Relaxed structures: Ba4Au5Ge3

One point defect at a time was put into Ba4Au5Ge3: Ge vacancy (next to 3 Au); Ba vacancy (next to 6 Au, 1 Ba and 6 Ge). The perfect cell has 36 atoms. Its lattice was held, and the atoms relaxed.

A neutral Ge vacancy (next to 3 Au) in Ba4Au5Ge3 (Cm), 36-atom cell, relaxed in r2SCAN:
35
Lattice="-6.0258 -7.0108 0.0137 6.0258 -7.0108 -0.0137 -0.0288 0 11.7006" pbc="T T T"
Ba 0.041 -9.363 0.082
Ba 0.041 -4.658 0.082
Au -3.379 -9.324 0.181
Au -3.379 -4.697 0.181
Ge 1.162 -11.765 2.317
Ge 1.162 -2.257 2.317
Ba 3.531 -9.318 2.776
Ba -2.357 -7.011 2.845
Ba 3.531 -4.704 2.776
Au 0.166 -9.528 3.34
Au -5.738 -7.011 3.254
Au 0.166 -4.493 3.34
Au 4.242 -7.011 5.134
Au -1.867 -9.326 5.229
Au -1.867 -4.695 5.229
Ba 0.708 -11.682 5.782
Ba 0.644 -7.011 5.768
Ba 0.708 -2.34 5.782
Au 3.042 -9.309 6.321
Au 3.042 -4.712 6.321
Au -2.956 -7.011 6.412
Ba 4.118 -7.011 8.434
Ba -1.914 -9.371 8.532
Ba -1.914 -4.65 8.532
Ge 1.597 -9.344 8.729
Ge 1.597 -4.678 8.729
Ge -4.378 -7.011 8.756
Au 0.687 -11.687 9.221
Au 0.687 -2.334 9.221
Au 0.666 -7.011 9.253
Ge 3.301 -9.398 10.822
Ge 3.301 -4.623 10.822
Ge -2.68 -7.011 10.853
Au 2.706 -7.011 11.578
Ba -6.02 -7.011 11.709

A neutral Ge vacancy (next to 3 Au) in Ba4Au5Ge3 (Cm), 36-atom cell, relaxed in PBEsol:
35
Lattice="-5.8722 -6.9609 -0.0037 5.8722 -6.9609 0.0037 0.0053 0 11.4837" pbc="T T T"
Ba -5.796 -6.961 0.032
Au -3.252 -9.257 0.125
Ba 0.082 -9.294 0.109
Au -3.252 -4.665 0.125
Ba 0.082 -4.628 0.109
Ge 1.244 -11.68 2.324
Ge 1.244 -2.242 2.324
Ba 3.482 -9.209 2.713
Ba -2.194 -6.961 2.732
Ba 3.482 -4.713 2.713
Au -5.533 -6.961 3.228
Au 0.21 -9.481 3.315
Au 0.21 -4.441 3.315
Au -1.912 -9.27 5.053
Au 4.097 -6.961 5.05
Au -1.912 -4.652 5.053
Ba 0.637 -11.595 5.718
Ba 0.597 -6.961 5.669
Ba 0.637 -2.327 5.718
Au 2.92 -9.247 6.206
Au -2.928 -6.961 6.234
Au 2.92 -4.675 6.206
Ba -1.863 -9.293 8.318
Ba 4.02 -6.961 8.279
Ba -1.863 -4.629 8.318
Ge 1.574 -9.272 8.565
Ge -4.266 -6.961 8.566
Ge 1.574 -4.65 8.565
Au 0.613 -11.597 9.152
Au 0.574 -6.961 9.178
Au 0.613 -2.325 9.152
Ge 3.351 -9.332 10.586
Ge -2.484 -6.961 10.581
Ge 3.351 -4.59 10.586
Au 2.675 -6.961 11.363

A neutral Ba vacancy (next to 6 Au, 1 Ba and 6 Ge) in Ba4Au5Ge3 (Cm), 36-atom cell, relaxed in r2SCAN:
35
Lattice="-6.0258 -7.0108 0.0137 6.0258 -7.0108 -0.0137 -0.0288 0 11.7006" pbc="T T T"
Ba -0.115 -9.399 0.012
Ba -0.115 -4.622 0.012
Au 2.462 -7.011 0.133
Au -3.552 -9.314 0.196
Au -3.552 -4.707 0.196
Ge 1.011 -7.011 2.332
Ge 1.132 -11.675 2.391
Ge 1.132 -2.346 2.391
Ba 3.66 -9.247 2.683
Ba 3.66 -4.775 2.683
Ba -2.417 -7.011 2.801
Au -5.705 -7.011 3.129
Au 0.313 -9.36 3.235
Au 0.313 -4.662 3.235
Au -1.751 -9.443 5.177
Au 4.295 -7.011 5.23
Au -1.751 -4.579 5.177
Ba 0.78 -11.716 5.763
Ba 0.777 -7.011 5.764
Ba 0.78 -2.305 5.763
Au -2.803 -7.011 6.299
Au 3.149 -9.301 6.423
Au 3.149 -4.72 6.423
Ba -1.919 -9.331 8.499
Ba -1.919 -4.691 8.499
Ge 1.622 -9.307 8.723
Ge 1.622 -4.714 8.723
Ge -4.403 -7.011 8.785
Ba 4.253 -7.011 8.775
Au 0.751 -11.664 9.18
Au 0.622 -7.011 9.228
Au 0.751 -2.357 9.18
Ge 3.17 -9.381 10.824
Ge 3.17 -4.641 10.824
Ge -2.922 -7.011 10.879

A neutral Ba vacancy (next to 6 Au, 1 Ba and 6 Ge) in Ba4Au5Ge3 (Cm), 36-atom cell, relaxed in PBEsol:
35
Lattice="-5.8722 -6.9609 -0.0037 5.8722 -6.9609 0.0037 0.0053 0 11.4837" pbc="T T T"
Ba -0.079 -9.321 0.049
Ba -0.079 -4.6 0.049
Au -3.423 -9.249 0.138
Au 2.446 -6.961 0.101
Au -3.423 -4.673 0.138
Ge 1.077 -6.961 2.321
Ge 1.202 -11.596 2.382
Ge 1.202 -2.326 2.382
Ba 3.632 -9.181 2.627
Ba 3.632 -4.74 2.627
Ba -2.294 -6.961 2.722
Au -5.51 -6.961 3.115
Au 0.356 -9.296 3.22
Au 0.356 -4.626 3.22
Au -1.792 -9.344 5.02
Au -1.792 -4.578 5.02
Au 4.134 -6.961 5.085
Ba 0.708 -11.623 5.701
Ba 0.708 -6.961 5.695
Ba 0.708 -2.299 5.701
Au -2.806 -6.961 6.194
Au 3.026 -9.242 6.258
Au 3.026 -4.68 6.258
Ba -1.862 -9.282 8.309
Ba -1.862 -4.64 8.309
Ge 1.581 -9.242 8.55
Ba 4.122 -6.961 8.517
Ge 1.581 -4.68 8.55
Ge -4.28 -6.961 8.592
Au 0.69 -11.59 9.126
Au 0.69 -2.332 9.126
Au 0.548 -6.961 9.157
Ge 3.207 -9.297 10.6
Ge -2.692 -6.961 10.623
Ge 3.207 -4.625 10.6
